Relaxed surfaces of BiLaAl2O6 (R3)

Miller indices refer to the conventional cell with roughly a = 5.4 Å, c = 13.2 Å. A slab's termination, or an adsorbate's site, needn't be the most stable one. Unless it was free, the lattice is the bulk crystal's, which may come from another functional.

A (2-1-13) slab (10 Al, 5 Bi, 5 La and 30 O atoms), relaxed in r2SCAN with the first 19 atoms held:
50
Lattice="5.3705 0 0 2.6856 8.9066 0 0 0 27.2722" pbc="T T F"
O 1.506 2.184 11.553
O 2.731 6.253 11.551
O 4.135 2.042 11.657
Al 2.743 0.792 12.019
Bi 2.983 3.959 12.438
O 3.959 8.524 12.4
O 5.337 4.214 12.512
O 6.621 8.324 12.582
Al 2.786 7.257 13.136
La 5.483 1.585 13.701
O 2.731 1.395 13.841
O 4.191 6.233 13.843
O 6.821 6.09 13.947
Al 5.428 4.841 14.309
O 3.959 3.666 14.69
Bi 5.668 8.007 14.728
O 2.652 8.263 14.802
O 1.251 3.466 14.872
Al 2.786 2.399 15.426
O 2.756 0.432 7.761
Al 5.456 7.96 8.779
La 2.729 2.246 9.044
O 5.501 2.025 9.295
O 4.065 6.952 9.284
O 6.841 7.004 9.278
Al 2.722 5.725 9.826
O 1.4 4.446 10.054
O 3.983 4.322 10.204
Bi 0.198 0.01 10.298
O 2.645 0.138 10.287
Al 5.507 3.239 10.716
La 5.469 6.368 11.413
La 2.784 5.699 15.99
O 4.269 1.455 16.13
O 5.426 5.362 16.161
O 1.496 1.234 16.259
Al 2.753 8.89 16.626
O 6.589 7.697 16.85
Bi 5.655 3.189 16.947
O 2.688 3.454 17.035
O 3.864 7.451 17.163
Al 5.524 6.452 17.839
O 5.399 0.469 18.445
La 2.9 0.933 18.428
O 7.015 5.521 18.393
O 4.229 5.289 18.577
Al 2.835 4.224 18.699
Bi 3.166 7.349 19.301
O 5.299 7.664 19.296
O 2.729 2.792 19.615

A (01-12) slab (6 Al, 3 Bi, 3 La and 18 O atoms), relaxed in r2SCAN with the first 10 atoms held:
30
Lattice="5.3709 0 0 0 5.3705 0 0 0 25.2966" pbc="T T F"
O 2.453 0.046 11.618
O 0.2 2.651 11.618
La 2.685 2.798 11.663
Bi 0 0.297 11.794
O 3.97 1.45 13.317
O 4.143 4.191 13.351
Al 2.685 0.057 13.523
O 1.202 1.25 13.6
Al 0 2.785 13.554
O 1.46 3.958 13.679
O 5.084 2.818 7.727
O 2.912 5.237 7.693
La 5.323 0.154 7.987
Bi 2.875 3.03 7.978
O 1.411 1.49 9.455
O 1.268 4.158 9.489
O 4.077 1.324 9.702
Al 0.035 2.765 9.727
O 3.875 3.95 9.722
Al 2.637 0.107 9.762
O 2.836 0.1 15.393
O 5.217 2.721 15.401
La 0.02 0.041 15.552
Bi 2.73 2.742 15.965
Al 2.718 0.065 17.232
Al 5.365 2.731 17.239
O 1.348 4.084 17.239
O 1.357 1.41 17.263
O 4.007 4.062 17.343
O 4.02 1.414 17.364

A (02-21) slab (20 Al, 10 Bi, 10 La and 60 O atoms), relaxed in r2SCAN with the first 34 atoms held:
100
Lattice="5.3709 0 0 0 17.8115 0 0 0 27.1429" pbc="T T F"
Al 2.685 5.736 11.829
Al 0 14.642 11.829
O 4.143 4.544 12.2
O 1.458 13.45 12.2
O 2.453 0.056 12.4
O 5.139 8.962 12.4
Bi 0 0.358 12.452
Bi 2.685 9.264 12.452
O 1.46 4.474 12.596
O 4.145 13.38 12.596
Al 0 3.359 12.983
Al 2.685 12.265 12.983
O 3.97 2.05 13.339
O 1.284 10.956 13.339
O 2.885 6.461 13.58
La 0 6.613 13.558
O 0.2 15.367 13.58
La 2.685 15.518 13.558
O 1.202 1.99 13.68
O 3.887 10.896 13.68
Al 2.685 0.879 14.119
Al 0 9.784 14.119
O 1.458 8.592 14.491
O 4.143 17.498 14.491
O 5.139 4.104 14.69
Bi 2.685 4.406 14.743
O 2.453 13.009 14.69
Bi 0 13.312 14.743
O 4.145 8.522 14.886
O 1.46 17.428 14.886
Al 2.685 7.407 15.273
Al 0 16.313 15.273
O 1.284 6.098 15.629
O 3.97 15.004 15.629
O 2.974 5.437 7.727
O 0.247 14.276 7.672
O 5.023 0.568 7.983
Bi 2.897 0.759 8.003
Al 2.576 4.005 8.591
Al 5.346 12.868 8.609
O 1.157 2.99 8.684
La 0.084 16.16 8.836
La 2.697 7.297 8.902
O 3.914 11.897 8.897
O 2.923 16.398 8.922
O 3.757 2.675 8.992
O 0.245 7.195 9.042
O 1.311 11.864 9.197
Al 0.048 1.735 9.42
Al 2.718 10.751 9.643
O 1.623 0.624 9.847
O 3.979 9.386 9.893
Bi 0.035 5.298 10.146
O 2.382 4.873 10.181
O 5.058 13.805 10.196
Bi 2.745 13.996 10.206
O 1.412 9.427 10.271
O 4.206 0.451 10.457
Al 5.327 8.279 10.564
Al 2.726 17.097 10.695
O 3.917 6.908 11.023
O 1.248 15.85 11.023
La 0.01 11.37 11.212
O 0.224 2.409 11.285
La 2.689 2.507 11.283
O 1.168 6.816 11.411
O 2.889 11.364 11.357
O 3.832 15.704 11.402
La 0.012 1.876 15.813
La 2.69 10.675 15.756
O 2.876 1.566 15.857
O 0.186 10.464 15.943
O 3.86 6.086 16.015
O 1.206 14.925 16.047
Al 2.737 13.814 16.419
Al 5.359 4.962 16.574
O 4.209 12.607 16.668
O 1.427 3.717 16.928
O 2.318 8.222 16.936
O 5.07 17.125 16.91
Bi 2.726 17.39 16.958
Bi 0.057 8.236 17.062
O 4.038 3.729 17.229
O 1.615 12.402 17.272
Al 2.721 2.491 17.452
Al 0.013 11.394 17.642
O 1.325 1.247 17.917
O 0.285 6.069 18.033
O 3.682 10.435 18.119
O 3.87 1.202 18.229
La 2.667 5.899 18.206
O 2.916 14.425 18.221
La 0.07 14.79 18.259
O 0.987 9.934 18.435
Al 5.34 0.245 18.483
Al 2.552 9.127 18.545
Bi 2.913 12.412 19.132
O 5.038 12.532 19.125
O 3.005 7.731 19.41
O 0.228 16.669 19.445

A (01-15) slab (10 Al, 5 Bi, 5 La and 30 O atoms), relaxed in r2SCAN with the first 17 atoms held:
50
Lattice="5.3709 0 0 2.6855 8.9064 0 0 0 26.936" pbc="T T F"
O 4.145 6.736 11.353
Al 5.371 8.131 11.838
O 3.97 0.572 12.246
O 1.202 0.271 12.416
O 2.453 4.885 12.4
Bi 5.371 5.037 12.667
Al 5.371 1.68 13.029
O 4.143 3.037 13.445
O 5.571 7.241 13.511
O 1.46 2.687 13.643
La 2.685 7.355 13.615
Al 2.685 4.083 14.128
O 3.97 5.43 14.536
O 5.139 0.836 14.69
O 6.573 5.129 14.706
Bi 2.685 0.988 14.956
Al 5.371 6.537 15.319
O 5.527 8.468 7.632
O 5.055 4.397 7.905
Bi 2.916 4.356 8.081
Al 2.729 0.962 8.595
O 1.542 2.263 8.839
O 2.858 6.372 8.904
La 5.414 6.657 8.894
O 4.185 1.882 9.062
Al 5.437 3.313 9.396
O 3.819 4.262 10.123
O 6.61 4.604 10.069
O 2.432 0.1 10.183
Bi 5.365 0.251 10.349
Al 2.65 5.736 10.7
O 5.574 2.35 11.22
La 2.667 2.539 11.249
O 6.841 7.111 11.192
O 2.925 3.215 15.779
La 5.392 3.259 15.755
O 4.188 7.931 15.768
O 6.835 7.527 16.078
Al 0.061 0.089 16.523
O 1.396 1.36 16.898
O 5.016 5.728 16.953
O 3.934 1.149 17.16
Bi 2.58 5.945 17.382
Al 2.74 2.676 17.491
O 1.331 3.716 17.907
O 3.012 7.973 18.137
La 5.387 8.092 18.105
O 3.942 3.755 18.357
Al 5.399 4.73 18.436
O 6.175 6.145 19.16
